Relaxed surfaces of MgZn3Ga2 (Immm)

Miller indices refer to the conventional cell with roughly a = 4.1 Å, b = 8.2 Å, c = 12.7 Å. A slab's termination, or an adsorbate's site, needn't be the most stable one. Unless it was free, the lattice is the bulk crystal's, which may come from another functional.

A (121) slab with N added as an adsorbate (12 Ga, 6 Mg, 1 N and 18 Zn atoms), relaxed in RPBE with the first 18 atoms held:
37
Lattice="7.9007 0 0 1.4054 9.7823 0 0 0 21.8435" pbc="T T F"
Ga 7.716 1.158 5.811
Zn 2.35 1.618 6.445
Zn 6.717 6.905 6.439
Ga 5.292 9.172 6.379
Zn 2.623 8.877 6.649
Mg 8.174 3.812 6.652
Mg 5.241 1.966 7.189
Zn 3.046 4.121 7.152
Ga 5.557 4.783 7.223
Zn 7.932 9.073 7.22
Ga 1.383 6.454 7.253
Zn 4.055 6.891 7.476
Zn 0.397 1.374 8.589
Zn 5.921 9.576 9.031
Ga 2.908 2.119 9.265
Ga 6.889 3.636 9.293
Mg 7.077 6.625 9.396
Zn 1.42 4.445 9.463
Mg 4.292 4.918 9.931
Zn 1.936 6.984 9.924
Ga 4.282 7.933 9.955
Ga 8.495 9.309 10.046
Zn 5.393 1.875 10.341
Zn 1.572 0.639 11.169
Zn 3.057 2.945 11.803
Zn 7.041 4.754 11.822
Ga 5.688 6.838 11.935
Mg 5.781 9.638 12.128
Ga 1.707 5.311 12.246
Zn 8.125 7.619 12.274
Zn 7.095 0.522 12.577
Zn 0.53 2.817 12.617
Mg 3.089 7.737 12.726
Ga 5.645 2.687 12.938
N 3.892 9.576 12.861
Zn 4.29 4.966 12.962
Ga 1.899 1.125 14.13

A (121) slab (12 Ga, 6 Mg and 18 Zn atoms), relaxed in RPBE with the first 18 atoms held:
36
Lattice="7.9007 0 0 1.4054 9.7823 0 0 0 21.8435" pbc="T T F"
Ga 7.716 1.158 5.811
Zn 2.35 1.618 6.445
Zn 6.717 6.905 6.439
Ga 5.292 9.172 6.379
Zn 2.623 8.877 6.649
Mg 8.174 3.812 6.652
Mg 5.241 1.966 7.189
Zn 3.046 4.121 7.152
Ga 5.557 4.783 7.223
Zn 7.932 9.073 7.22
Ga 1.383 6.454 7.253
Zn 4.055 6.891 7.476
Zn 0.397 1.374 8.589
Zn 5.921 9.576 9.031
Ga 2.908 2.119 9.265
Ga 6.889 3.636 9.293
Mg 7.077 6.625 9.396
Zn 1.42 4.445 9.463
Mg 4.264 4.829 9.949
Zn 2.023 7.015 9.883
Ga 4.454 7.817 10.069
Ga 8.436 9.348 10.103
Zn 5.409 1.89 10.337
Zn 1.643 0.281 10.755
Zn 7.273 4.549 11.871
Ga 2.044 4.97 12.108
Ga 5.788 6.662 12.111
Zn 3.403 2.361 12.156
Zn 8.287 7.328 12.198
Mg 6.1 9.479 12.165
Zn 0.801 2.546 12.675
Mg 3.167 7.604 12.695
Zn 7.587 0.043 12.906
Zn 4.614 4.545 12.912
Ga 6.031 2.263 12.991
Ga 2.211 0.485 13.524

A (121) slab with Ga8Mg2Zn2 beyond the crystal's formula (20 Ga, 8 Mg and 20 Zn atoms), relaxed in r2SCAN:
48
Lattice="7.6685 0 0 1.377 9.4952 0 0 0 24.3917" pbc="T T F"
Ga 7.437 1.047 7.115
Ga 6.567 6.662 7.332
Ga 2.259 1.532 7.631
Mg 7.846 3.769 7.63
Ga 5.169 8.809 7.629
Zn 2.545 8.55 7.812
Mg 5.028 1.919 8.283
Zn 2.886 4.027 8.349
Ga 5.273 4.74 8.312
Ga 1.362 6.276 8.443
Zn 7.716 8.745 8.607
Zn 3.927 6.782 8.961
Zn 0.342 1.284 9.781
Ga 6.633 3.506 10.132
Zn 5.69 9.324 10.192
Ga 2.821 2.085 10.373
Mg 6.782 6.471 10.396
Zn 1.315 4.298 10.485
Zn 1.902 6.789 11.07
Mg 4.132 4.665 11.153
Zn 5.304 1.862 11.445
Ga 4.276 7.615 11.362
Ga 8.111 9.023 11.353
Zn 1.552 0.259 11.817
Zn 6.988 4.163 12.575
Zn 3.236 2.56 12.946
Ga 1.806 4.894 13.039
Ga 5.642 6.302 13.03
Mg 5.786 9.252 13.239
Zn 8.016 7.128 13.321
Zn 7.225 0.124 13.907
Ga 5.719 2.337 14.019
Mg 3.135 7.446 13.996
Zn 4.227 4.593 14.2
Ga 1.907 0.916 14.26
Zn 0.53 3.138 14.611
Zn 5.99 7.135 15.431
Zn 2.202 5.172 15.785
Ga 8.556 7.641 15.948
Zn 5.655 0.395 16.043
Mg 3.512 2.502 16.109
Ga 4.645 9.177 16.079
Zn 7.372 5.367 16.58
Mg 0.694 0.653 16.762
Ga 6.281 2.89 16.761
Ga 4.749 5.108 16.763
Ga 3.351 7.255 17.06
Ga 1.103 3.374 17.277

A (121) slab with Ga10Mg2 beyond the crystal's formula (38 Ga, 16 Mg and 42 Zn atoms), relaxed in r2SCAN:
96
Lattice="9.5945 0 0 -2.2012 15.1783 0 0 0 24.3917" pbc="T T F"
Ga 1 0.38 7.114
Ga -0.074 7.96 7.145
Ga 5.339 9.625 7.344
Ga 6.464 2.09 7.366
Mg 3.753 0.37 7.626
Ga 8.413 3.752 7.567
Mg 2.657 7.926 7.622
Zn 0.722 5.595 7.718
Ga 7.239 11.342 7.663
Ga -0.36 13.171 7.655
Zn 7.755 6.283 7.83
Zn 6.618 13.897 7.808
Mg 1.526 2.914 8.243
Ga 4.342 3.056 8.308
Zn 3.28 5.31 8.328
Mg 0.42 10.48 8.271
Ga 3.25 10.634 8.299
Zn 2.213 12.897 8.315
Ga 5.309 7.111 8.445
Ga 4.195 14.75 8.418
Zn 8.676 1.222 8.623
Zn 7.566 8.797 8.579
Zn 6.193 4.656 8.947
Zn 5.045 12.291 8.961
Zn 0.217 7.446 9.802
Zn -0.876 15.015 9.785
Ga 3.31 1.529 10.126
Ga 2.221 9.113 10.115
Zn 8.947 3.338 10.177
Zn 7.848 10.859 10.203
Mg 6.271 1.8 10.405
Ga 1.394 5.106 10.358
Mg 5.18 9.392 10.393
Ga 0.26 12.679 10.367
Zn 3.357 6.909 10.495
Zn 2.233 14.487 10.458
Mg 4.118 4.17 11.148
Zn 5.892 6.685 11.079
Zn 4.782 14.266 11.051
Mg 3.004 11.759 11.15
Ga 8.997 0.863 11.34
Zn 1.497 2.616 11.442
Ga 7.039 4.452 11.365
Ga 7.897 8.425 11.373
Zn 0.412 10.187 11.446
Ga 5.954 12.039 11.36
Zn -0.603 6.064 11.814
Zn -1.714 13.685 11.83
Zn 4.004 1.297 12.578
Zn 2.913 8.854 12.562
Zn 1.904 4.745 12.95
Zn 0.788 12.352 12.946
Ga 5.956 2.909 13.027
Ga 4.84 10.501 13.031
Ga 2.897 14.114 13.019
Ga 3.998 6.498 13.052
Mg 8.877 3.191 13.244
Mg 7.79 10.78 13.242
Zn 7.103 0.676 13.312
Zn 6.012 8.273 13.341
Zn 0.043 0.452 13.897
Zn -1.034 8.052 13.934
Ga 2.007 2.255 14.033
Mg 6.725 5.561 13.987
Ga 0.939 9.86 14.025
Mg 5.613 13.147 13.999
Zn 4.048 4.023 14.215
Zn 2.946 11.68 14.188
Ga 0.091 5.832 14.265
Ga -1.022 13.426 14.277
Zn 2.076 7.524 14.606
Zn 0.982 15.093 14.59
Zn 6.802 2.705 15.444
Zn 5.749 10.248 15.431
Zn 4.319 6.139 15.768
Zn 3.228 13.742 15.813
Ga 7.686 0.249 15.947
Ga 6.599 7.789 15.974
Zn 0.12 2.051 16.064
Ga 8.653 4.305 16.084
Mg 1.874 4.447 16.149
Zn -1.014 9.642 16.077
Ga 7.544 11.906 16.093
Mg 0.779 12.059 16.121
Zn 5.24 1.078 16.562
Zn 4.176 8.643 16.583
Zn 2.678 1.766 16.674
Ga 1.56 9.368 16.737
Ga 3.555 11.197 16.728
Ga 4.582 3.609 16.825
Mg -0.353 6.991 16.766
Mg -1.458 14.613 16.77
Ga 6.531 5.271 17.026
Ga 5.455 12.914 17.047
Ga 1.274 14.579 17.247
Ga 2.4 6.981 17.278

A (121) slab with Ga4MgZn beyond the crystal's formula (18 Ga, 8 Mg and 22 Zn atoms), relaxed in r2SCAN:
48
Lattice="7.6685 0 0 1.377 9.4952 0 0 0 24.3917" pbc="T T F"
Ga 7.438 1.052 7.151
Ga 6.539 6.682 7.36
Mg 7.865 3.744 7.624
Ga 5.149 8.832 7.584
Zn 2.226 1.5 7.721
Zn 2.551 8.559 7.818
Mg 5.002 1.918 8.218
Zn 2.881 3.999 8.315
Ga 5.272 4.728 8.311
Ga 1.372 6.255 8.417
Zn 7.711 8.744 8.598
Zn 3.926 6.771 8.938
Zn 0.324 1.278 9.8
Ga 6.631 3.494 10.128
Zn 5.674 9.329 10.177
Ga 2.817 2.091 10.355
Mg 6.786 6.467 10.394
Zn 1.318 4.3 10.482
Mg 4.13 4.668 11.141
Zn 1.9 6.79 11.053
Zn 5.306 1.852 11.447
Ga 4.273 7.605 11.36
Ga 8.108 9.02 11.358
Zn 1.555 0.27 11.817
Zn 6.985 4.151 12.575
Zn 3.235 2.57 12.945
Ga 1.81 4.897 13.034
Ga 5.645 6.312 13.032
Zn 8.018 7.127 13.339
Mg 5.788 9.249 13.25
Zn 7.223 0.122 13.909
Ga 5.724 2.331 14.037
Mg 3.131 7.45 13.998
Zn 4.244 4.588 14.214
Ga 1.91 0.927 14.264
Zn 0.548 3.144 14.591
Zn 5.991 7.146 15.454
Zn 2.206 5.173 15.794
Ga 8.545 7.662 15.975
Zn 5.659 0.422 16.077
Ga 4.646 9.189 16.08
Mg 3.539 2.504 16.174
Zn 7.366 5.358 16.574
Zn 6.314 2.922 16.671
Mg 0.675 0.678 16.768
Ga 4.769 5.085 16.808
Ga 3.378 7.235 17.032
Ga 1.103 3.37 17.241

A (121) slab (16 Ga, 8 Mg and 24 Zn atoms), relaxed in r2SCAN:
48
Lattice="7.6685 0 0 1.377 9.4952 0 0 0 24.3917" pbc="T T F"
Ga 7.46 1.073 7.084
Zn 6.528 6.685 7.577
Ga 5.139 8.842 7.596
Mg 7.869 3.743 7.671
Zn 2.229 1.507 7.753
Zn 2.54 8.58 7.857
Mg 5.02 1.912 8.234
Ga 5.296 4.678 8.292
Zn 2.888 4.002 8.353
Ga 1.353 6.257 8.447
Zn 7.681 8.776 8.467
Zn 3.938 6.728 8.826
Zn 0.272 1.279 9.767
Ga 6.632 3.507 10.19
Zn 5.691 9.332 10.175
Ga 2.796 2.074 10.366
Zn 1.32 4.304 10.507
Mg 6.808 6.446 10.46
Mg 4.143 4.674 11.133
Zn 1.912 6.795 11.074
Ga 4.296 7.584 11.299
Ga 8.085 9.025 11.329
Zn 5.297 1.849 11.447
Zn 1.535 0.224 11.757
Zn 7.005 4.198 12.634
Zn 3.243 2.573 12.945
Ga 1.832 4.892 13.063
Ga 5.622 6.333 13.093
Zn 8.005 7.122 13.318
Mg 5.774 9.243 13.259
Zn 7.22 0.118 13.885
Mg 3.109 7.471 13.932
Ga 5.744 2.348 14.026
Ga 1.909 0.914 14.202
Zn 4.226 4.585 14.216
Zn 0.6 3.143 14.625
Zn 5.979 7.189 15.566
Zn 2.237 5.141 15.925
Ga 8.564 7.66 15.944
Zn 5.652 0.42 16.039
Ga 4.622 9.239 16.1
Mg 3.52 2.51 16.158
Zn 7.378 5.337 16.534
Zn 6.311 2.915 16.638
Mg 0.672 0.679 16.721
Ga 4.779 5.075 16.795
Zn 3.389 7.232 16.815
Ga 1.08 3.349 17.307

A (121) slab with Ga4MgZn beyond the crystal's formula (18 Ga, 8 Mg and 22 Zn atoms), relaxed in r2SCAN:
48
Lattice="7.6685 0 0 1.377 9.4952 0 0 0 24.3917" pbc="T T F"
Ga 7.448 1.081 7.055
Ga 2.261 1.55 7.641
Zn 6.538 6.697 7.565
Ga 5.151 8.853 7.607
Mg 7.844 3.78 7.674
Zn 2.529 8.593 7.872
Mg 5.042 1.934 8.298
Ga 5.289 4.705 8.289
Zn 2.885 4.038 8.369
Ga 1.348 6.285 8.476
Zn 7.685 8.792 8.494
Zn 3.948 6.765 8.846
Zn 0.299 1.299 9.756
Ga 6.631 3.524 10.192
Zn 5.696 9.339 10.174
Ga 2.8 2.075 10.375
Zn 1.321 4.302 10.511
Mg 6.807 6.453 10.464
Mg 4.135 4.67 11.141
Zn 1.918 6.793 11.093
Ga 4.305 7.599 11.305
Ga 8.088 9.032 11.31
Zn 5.295 1.862 11.45
Zn 1.534 0.225 11.757
Zn 7.006 4.197 12.634
Zn 3.245 2.56 12.942
Ga 1.83 4.885 13.081
Ga 5.612 6.318 13.086
Zn 7.999 7.124 13.299
Mg 5.782 9.247 13.251
Zn 7.219 0.12 13.881
Mg 3.111 7.464 13.928
Ga 5.74 2.347 14.017
Ga 1.909 0.897 14.2
Zn 4.222 4.578 14.217
Zn 0.573 3.123 14.636
Zn 5.969 7.152 15.546
Zn 2.232 5.125 15.898
Ga 8.569 7.632 15.916
Zn 5.656 0.384 16.023
Mg 3.499 2.488 16.094
Ga 4.629 9.212 16.103
Zn 7.388 5.324 16.52
Mg 0.697 0.642 16.718
Ga 6.279 2.872 16.751
Ga 4.766 5.064 16.784
Zn 3.379 7.22 16.827
Ga 1.093 3.341 17.337

A (121) slab with Ga6Zn6 beyond the crystal's formula (34 Ga, 14 Mg and 48 Zn atoms), relaxed in r2SCAN:
96
Lattice="9.5945 0 0 -2.2012 15.1783 0 0 0 24.3917" pbc="T T F"
Ga 1.089 0.342 7.031
Ga -0.057 7.957 7.079
Zn 5.287 9.601 7.523
Zn 6.582 2.146 7.637
Ga 8.481 3.799 7.562
Mg 2.657 7.913 7.646
Zn 0.757 5.608 7.704
Ga 7.157 11.345 7.686
Ga 3.58 0.227 7.928
Zn 7.777 6.301 7.86
Zn -0.479 13.118 7.88
Zn 6.663 13.921 7.907
Ga 4.309 2.885 8.248
Mg 0.393 10.464 8.236
Ga 3.178 10.648 8.212
Mg 1.54 2.916 8.269
Zn 3.297 5.232 8.326
Ga 5.282 7.089 8.44
Zn 7.554 8.827 8.416
Zn 2.138 12.925 8.376
Zn 8.801 1.281 8.523
Ga 4.193 14.861 8.505
Zn 6.137 4.604 8.767
Zn 4.917 12.355 8.859
Zn 0.238 7.5 9.744
Zn -0.935 15.09 9.801
Ga 2.237 9.149 10.131
Zn 8.953 3.356 10.183
Zn 7.851 10.854 10.194
Ga 3.332 1.511 10.251
Ga 1.377 5.136 10.368
Mg 5.161 9.373 10.426
Ga 0.23 12.702 10.407
Mg 6.256 1.784 10.514
Zn 3.349 6.911 10.472
Zn 2.234 14.467 10.58
Mg 4.12 4.158 11.104
Zn 5.884 6.669 11.063
Zn 4.782 14.261 11.114
Mg 3.017 11.736 11.159
Ga 8.981 0.905 11.349
Ga 6.99 4.422 11.271
Ga 7.888 8.456 11.278
Ga 5.923 12.024 11.289
Zn 1.474 2.625 11.436
Zn 0.405 10.184 11.436
Zn -0.689 6.084 11.701
Zn -1.769 13.704 11.818
Zn 2.968 8.835 12.574
Zn 4.089 1.277 12.691
Zn 1.927 4.736 12.955
Ga 4.015 6.456 13.043
Zn 0.794 12.355 12.956
Ga 6.006 2.939 13.121
Ga 4.871 10.515 13.103
Ga 2.906 14.083 13.113
Mg 7.777 10.803 13.233
Zn 7.111 0.692 13.328
Mg 8.875 3.203 13.288
Zn 6.012 8.278 13.278
Zn -1.034 8.072 13.811
Zn 0.052 0.45 13.92
Mg 6.74 5.576 13.877
Ga 2.023 2.225 14.023
Ga 0.97 9.838 13.985
Mg 5.633 13.166 13.966
Ga 0.068 5.85 14.14
Zn 4.042 4.005 14.209
Zn 2.943 11.685 14.198
Ga -1.038 13.39 14.261
Zn 2.135 7.45 14.591
Zn 0.961 15.039 14.648
Zn 5.877 10.184 15.533
Zn 6.858 2.756 15.624
Zn 4.194 6.08 15.869
Ga 6.601 7.678 15.887
Ga 7.713 0.272 15.951
Zn -0.939 9.614 16.016
Zn 3.24 13.712 15.976
Zn 0.104 2.129 16.066
Mg 1.861 4.445 16.123
Ga 8.686 4.476 16.144
Ga 7.616 11.891 16.179
Mg 0.807 12.075 16.156
Zn 5.218 1.059 16.532
Ga -0.18 7.134 16.464
Zn 4.131 8.618 16.485
Zn 1.679 9.421 16.512
Zn 2.644 1.753 16.688
Ga 3.637 11.195 16.705
Mg -1.457 14.626 16.746
Ga 4.514 3.562 16.83
Zn 6.413 5.215 16.754
Zn 5.507 12.938 16.869
Ga 1.257 14.583 17.313
Ga 2.311 7.019 17.36

A (121) slab with Ga10Mg2 beyond the crystal's formula (22 Ga, 8 Mg and 18 Zn atoms), relaxed in r2SCAN:
48
Lattice="7.6685 0 0 1.377 9.4952 0 0 0 24.3917" pbc="T T F"
Ga 7.475 1.034 7.103
Ga 6.612 6.697 7.376
Mg 7.88 3.763 7.639
Ga 2.576 8.498 7.564
Ga 5.259 8.873 7.593
Ga 2.314 1.579 7.7
Mg 5.074 1.936 8.318
Ga 5.308 4.758 8.296
Zn 2.925 4.064 8.36
Ga 1.366 6.266 8.473
Zn 7.753 8.769 8.718
Zn 3.976 6.82 8.964
Zn 0.358 1.274 9.783
Ga 6.645 3.513 10.135
Zn 5.671 9.325 10.204
Ga 2.839 2.104 10.393
Mg 6.795 6.472 10.426
Zn 1.33 4.299 10.477
Zn 1.918 6.798 11.071
Mg 4.147 4.659 11.159
Zn 5.319 1.864 11.437
Ga 4.276 7.62 11.367
Ga 8.12 9.036 11.379
Zn 1.573 0.266 11.817
Zn 6.968 4.156 12.575
Zn 3.222 2.558 12.954
Ga 1.798 4.881 13.013
Ga 5.641 6.297 13.025
Mg 5.77 9.258 13.233
Zn 8 7.119 13.321
Zn 7.211 0.122 13.914
Ga 5.701 2.317 13.999
Mg 3.123 7.445 13.966
Zn 4.247 4.592 14.188
Ga 1.895 0.909 14.257
Zn 0.514 3.148 14.609
Zn 5.942 7.097 15.428
Zn 2.164 5.148 15.674
Ga 8.551 7.651 15.919
Zn 5.616 0.358 16.032
Mg 3.466 2.486 16.074
Ga 4.609 9.159 16.095
Ga 6.226 2.843 16.691
Mg 0.661 0.659 16.753
Ga 4.659 5.044 16.799
Ga 7.341 5.419 16.828
Ga 3.305 7.22 17.016
Ga 1.065 3.388 17.289

A (121) slab with Ga8Mg2Zn2 beyond the crystal's formula (20 Ga, 8 Mg and 20 Zn atoms), relaxed in r2SCAN:
48
Lattice="7.6685 0 0 1.377 9.4952 0 0 0 24.3917" pbc="T T F"
Ga 7.452 0.991 7.124
Ga 6.571 6.706 7.412
Ga 5.255 8.887 7.536
Mg 7.899 3.699 7.636
Ga 2.592 8.5 7.612
Zn 2.276 1.515 7.743
Mg 5.042 1.92 8.253
Zn 2.916 4.007 8.316
Ga 5.306 4.729 8.297
Ga 1.383 6.234 8.408
Zn 7.764 8.737 8.749
Zn 3.983 6.804 8.962
Zn 0.361 1.245 9.78
Ga 6.65 3.484 10.124
Zn 5.648 9.33 10.184
Ga 2.834 2.11 10.368
Mg 6.801 6.45 10.426
Zn 1.331 4.298 10.465
Zn 1.916 6.803 11.031
Mg 4.149 4.659 11.138
Zn 5.314 1.853 11.448
Ga 4.276 7.613 11.371
Ga 8.12 9.035 11.409
Zn 1.587 0.283 11.821
Zn 6.954 4.139 12.571
Zn 3.227 2.569 12.944
Ga 1.797 4.882 12.983
Ga 5.641 6.304 13.02
Mg 5.769 9.258 13.253
Zn 8.002 7.114 13.361
Zn 7.209 0.124 13.927
Ga 5.706 2.312 14.024
Mg 3.116 7.467 13.965
Zn 4.269 4.587 14.207
Ga 1.891 0.938 14.268
Zn 0.511 3.177 14.612
Zn 5.934 7.113 15.43
Zn 2.153 5.18 15.642
Ga 8.535 7.683 15.984
Zn 5.625 0.415 16.076
Mg 3.498 2.501 16.138
Ga 4.612 9.188 16.095
Zn 6.265 2.907 16.649
Mg 0.641 0.723 16.755
Ga 7.325 5.417 16.78
Ga 4.663 5.03 16.856
Ga 3.346 7.211 16.98
Ga 1.088 3.431 17.268

A (121) slab with Ga10Mg2 beyond the crystal's formula (38 Ga, 16 Mg and 42 Zn atoms), relaxed in r2SCAN:
96
Lattice="9.5945 0 0 -2.2012 15.1783 0 0 0 24.3917" pbc="T T F"
Ga 0.949 0.367 7.107
Ga -0.111 7.926 7.082
Ga 6.492 2.043 7.411
Ga 8.461 3.658 7.54
Zn 5.388 9.649 7.547
Ga 7.345 11.258 7.494
Mg 3.687 0.296 7.649
Mg 2.633 7.909 7.633
Ga 6.608 13.83 7.625
Zn 0.76 5.558 7.748
Ga 7.727 6.241 7.653
Zn -0.387 13.143 7.771
Mg 0.427 10.458 8.243
Ga 3.218 10.597 8.235
Mg 1.539 2.868 8.272
Ga 4.357 3.014 8.3
Zn 3.314 5.282 8.328
Zn 2.186 12.863 8.314
Ga 5.278 7.141 8.432
Ga 4.171 14.696 8.413
Zn 7.581 8.787 8.631
Zn 8.667 1.15 8.752
Zn 6.185 4.657 8.949
Zn 5.095 12.184 8.887
Zn 0.202 7.435 9.766
Zn -0.908 15.01 9.772
Ga 3.317 1.51 10.138
Ga 2.22 9.12 10.131
Zn 8.939 3.335 10.181
Zn 7.857 10.926 10.16
Mg 6.268 1.782 10.434
Ga 1.385 5.095 10.37
Ga 0.3 12.688 10.373
Zn 3.332 6.898 10.471
Mg 5.156 9.363 10.454
Zn 2.258 14.48 10.475
Zn 4.808 14.248 11.04
Mg 4.109 4.152 11.145
Zn 5.899 6.669 11.054
Mg 3.02 11.737 11.121
Ga 5.944 12.02 11.333
Ga 9.022 0.848 11.407
Zn 1.501 2.605 11.434
Ga 7.04 4.445 11.359
Ga 7.912 8.456 11.365
Zn 0.398 10.19 11.444
Zn -0.61 6.082 11.804
Zn -1.687 13.635 11.804
Zn 4.011 1.279 12.588
Zn 2.886 8.904 12.588
Zn 0.801 12.349 12.948
Ga 5.955 2.916 13.032
Zn 1.9 4.756 12.958
Ga 3.973 6.513 12.985
Ga 2.882 14.083 13.027
Ga 4.85 10.519 13.058
Mg 8.886 3.209 13.247
Zn 7.096 0.692 13.338
Mg 7.774 10.802 13.271
Zn 5.986 8.291 13.351
Zn 0.069 0.463 13.921
Zn -1.058 8.059 13.917
Mg 5.638 13.176 13.938
Ga 2.015 2.266 14.021
Mg 6.727 5.579 13.958
Ga 0.9 9.851 14.018
Zn 4.057 4.026 14.211
Zn 2.937 11.613 14.232
Ga 0.083 5.851 14.254
Ga -1.021 13.419 14.261
Zn 2.107 7.529 14.62
Zn 0.998 15.104 14.626
Zn 6.81 2.704 15.443
Zn 5.699 10.355 15.505
Zn 4.328 6.211 15.64
Zn 3.213 13.752 15.761
Ga 7.717 0.22 15.96
Ga 6.623 7.843 15.979
Zn 0.087 2.079 16.064
Ga 8.638 4.347 16.092
Mg 1.862 4.493 16.12
Zn -0.986 9.677 16.078
Mg 0.772 12.081 16.148
Ga 7.576 11.942 16.157
Zn 2.64 1.802 16.644
Zn 1.587 9.397 16.621
Ga 5.268 1.12 16.739
Mg -0.286 7.065 16.743
Ga 4.186 8.709 16.767
Zn 5.406 12.89 16.845
Mg -1.433 14.63 16.759
Ga 4.534 3.703 16.851
Ga 3.449 11.281 16.897
Ga 6.503 5.318 16.98
Ga 2.451 6.994 17.285
Ga 1.31 14.613 17.31

A (121) slab with Ga6Zn6 beyond the crystal's formula (18 Ga, 6 Mg and 24 Zn atoms), relaxed in r2SCAN:
48
Lattice="7.6685 0 0 1.377 9.4952 0 0 0 24.3917" pbc="T T F"
Ga 7.463 1.148 7.03
Zn 6.516 6.762 7.609
Ga 5.117 8.853 7.611
Zn 2.264 1.48 7.823
Ga 8.02 3.612 7.891
Zn 2.523 8.615 7.913
Ga 5.406 4.66 8.208
Mg 5.007 1.915 8.261
Zn 2.944 3.996 8.392
Ga 1.299 6.27 8.492
Zn 7.67 8.859 8.48
Zn 3.905 6.664 8.79
Zn 0.276 1.231 9.776
Ga 6.654 3.503 10.182
Zn 5.678 9.327 10.19
Ga 2.793 2.043 10.41
Mg 6.801 6.443 10.483
Zn 1.346 4.28 10.576
Mg 4.167 4.672 11.135
Zn 1.916 6.773 11.086
Ga 4.295 7.558 11.263
Ga 8.07 8.988 11.298
Zn 5.315 1.835 11.434
Zn 1.522 0.178 11.773
Zn 7.018 4.244 12.619
Zn 3.226 2.587 12.958
Ga 1.848 4.929 13.094
Ga 5.622 6.359 13.129
Zn 8.001 7.144 13.305
Mg 5.751 9.245 13.256
Zn 7.195 0.142 13.816
Mg 3.116 7.474 13.909
Ga 5.748 2.379 13.981
Ga 1.887 0.919 14.21
Zn 4.239 4.59 14.202
Zn 0.595 3.191 14.616
Zn 6.013 7.253 15.601
Zn 2.248 5.058 15.912
Ga 8.618 7.647 15.899
Zn 5.597 0.426 15.999
Mg 3.533 2.506 16.131
Ga 4.511 9.257 16.184
Ga 0.52 0.81 16.501
Zn 7.395 5.302 16.479
Zn 6.277 2.942 16.568
Ga 4.801 5.064 16.781
Zn 3.402 7.155 16.783
Ga 1.077 3.274 17.362

A (121) slab with Ga4Zn8 beyond the crystal's formula (16 Ga, 6 Mg and 26 Zn atoms), relaxed in r2SCAN:
48
Lattice="7.6685 0 0 1.377 9.4952 0 0 0 24.3917" pbc="T T F"
Ga 7.326 1.609 7.523
Zn 6.414 6.815 7.573
Ga 4.954 8.93 7.674
Zn 2.121 1.644 7.843
Zn 7.903 4.164 7.773
Ga 5.254 4.733 8.114
Zn 2.392 8.812 8.143
Mg 4.744 1.997 8.219
Zn 2.796 4.148 8.311
Zn 7.519 8.965 8.327
Ga 1.229 6.481 8.511
Zn 3.854 6.78 8.863
Ga 6.582 3.492 9.977
Zn 0.344 1.37 10.095
Zn 5.687 9.346 10.217
Ga 2.811 2.106 10.421
Zn 1.266 4.292 10.52
Mg 6.765 6.473 10.453
Mg 4.112 4.684 11.105
Zn 1.897 6.761 11.095
Ga 4.282 7.6 11.317
Ga 8.101 9.009 11.293
Zn 5.319 1.883 11.412
Zn 1.622 0.244 11.943
Zn 6.919 4.177 12.449
Zn 3.222 2.539 12.98
Ga 1.817 4.908 13.099
Ga 5.635 6.317 13.075
Zn 8.021 7.156 13.297
Mg 5.806 9.233 13.287
Zn 7.275 0.13 13.872
Mg 3.153 7.444 13.939
Ga 5.729 2.316 13.97
Zn 4.231 4.571 14.175
Zn 0.528 3.052 14.296
Ga 1.959 0.929 14.414
Zn 6.063 7.137 15.528
Ga 8.688 7.436 15.881
Zn 5.745 0.274 16.081
Zn 2.398 4.952 16.065
Mg 3.796 2.425 16.173
Zn 7.526 5.105 16.249
Ga 4.663 9.184 16.277
Zn 6.42 2.778 16.549
Zn 0.637 0.257 16.619
Ga 4.963 4.987 16.717
Zn 3.503 7.102 16.818
Ga 1.214 2.813 16.869

A (121) slab with MgZn5 beyond the crystal's formula (14 Ga, 8 Mg and 26 Zn atoms), relaxed in r2SCAN:
48
Lattice="7.6685 0 0 1.377 9.4952 0 0 0 24.3917" pbc="T T F"
Ga 7.505 0.981 7.031
Mg 7.899 3.655 7.691
Zn 6.562 6.603 7.678
Zn 2.24 1.443 7.808
Zn 2.587 8.509 7.799
Zn 5.134 8.785 7.841
Mg 5.076 1.839 8.257
Zn 2.911 3.952 8.349
Ga 5.327 4.574 8.264
Ga 1.38 6.206 8.437
Zn 7.707 8.718 8.444
Zn 3.97 6.625 8.738
Zn 0.255 1.252 9.732
Ga 6.651 3.503 10.211
Zn 5.743 9.353 10.283
Ga 2.791 2.056 10.352
Zn 1.331 4.296 10.506
Mg 6.841 6.423 10.538
Mg 4.157 4.674 11.104
Zn 1.929 6.788 11.069
Ga 4.313 7.563 11.237
Ga 8.116 9.017 11.329
Zn 5.338 1.865 11.499
Zn 1.548 0.207 11.737
Zn 6.992 4.215 12.654
Zn 3.203 2.557 12.893
Ga 1.802 4.9 13.063
Ga 5.605 6.354 13.154
Zn 7.988 7.129 13.323
Mg 5.76 9.243 13.288
Zn 7.209 0.126 13.886
Mg 3.077 7.494 13.854
Ga 5.75 2.365 14.039
Zn 4.174 4.564 14.109
Ga 1.89 0.919 14.18
Zn 0.617 3.17 14.66
Zn 5.948 7.292 15.654
Zn 2.211 5.199 15.948
Zn 5.63 0.469 16.043
Ga 8.538 7.711 15.955
Mg 3.464 2.583 16.135
Ga 4.591 9.343 16.128
Zn 6.3 2.979 16.584
Zn 4.783 5.132 16.55
Zn 7.33 5.408 16.593
Mg 0.642 0.767 16.701
Zn 3.355 7.314 16.713
Ga 1.035 3.441 17.36
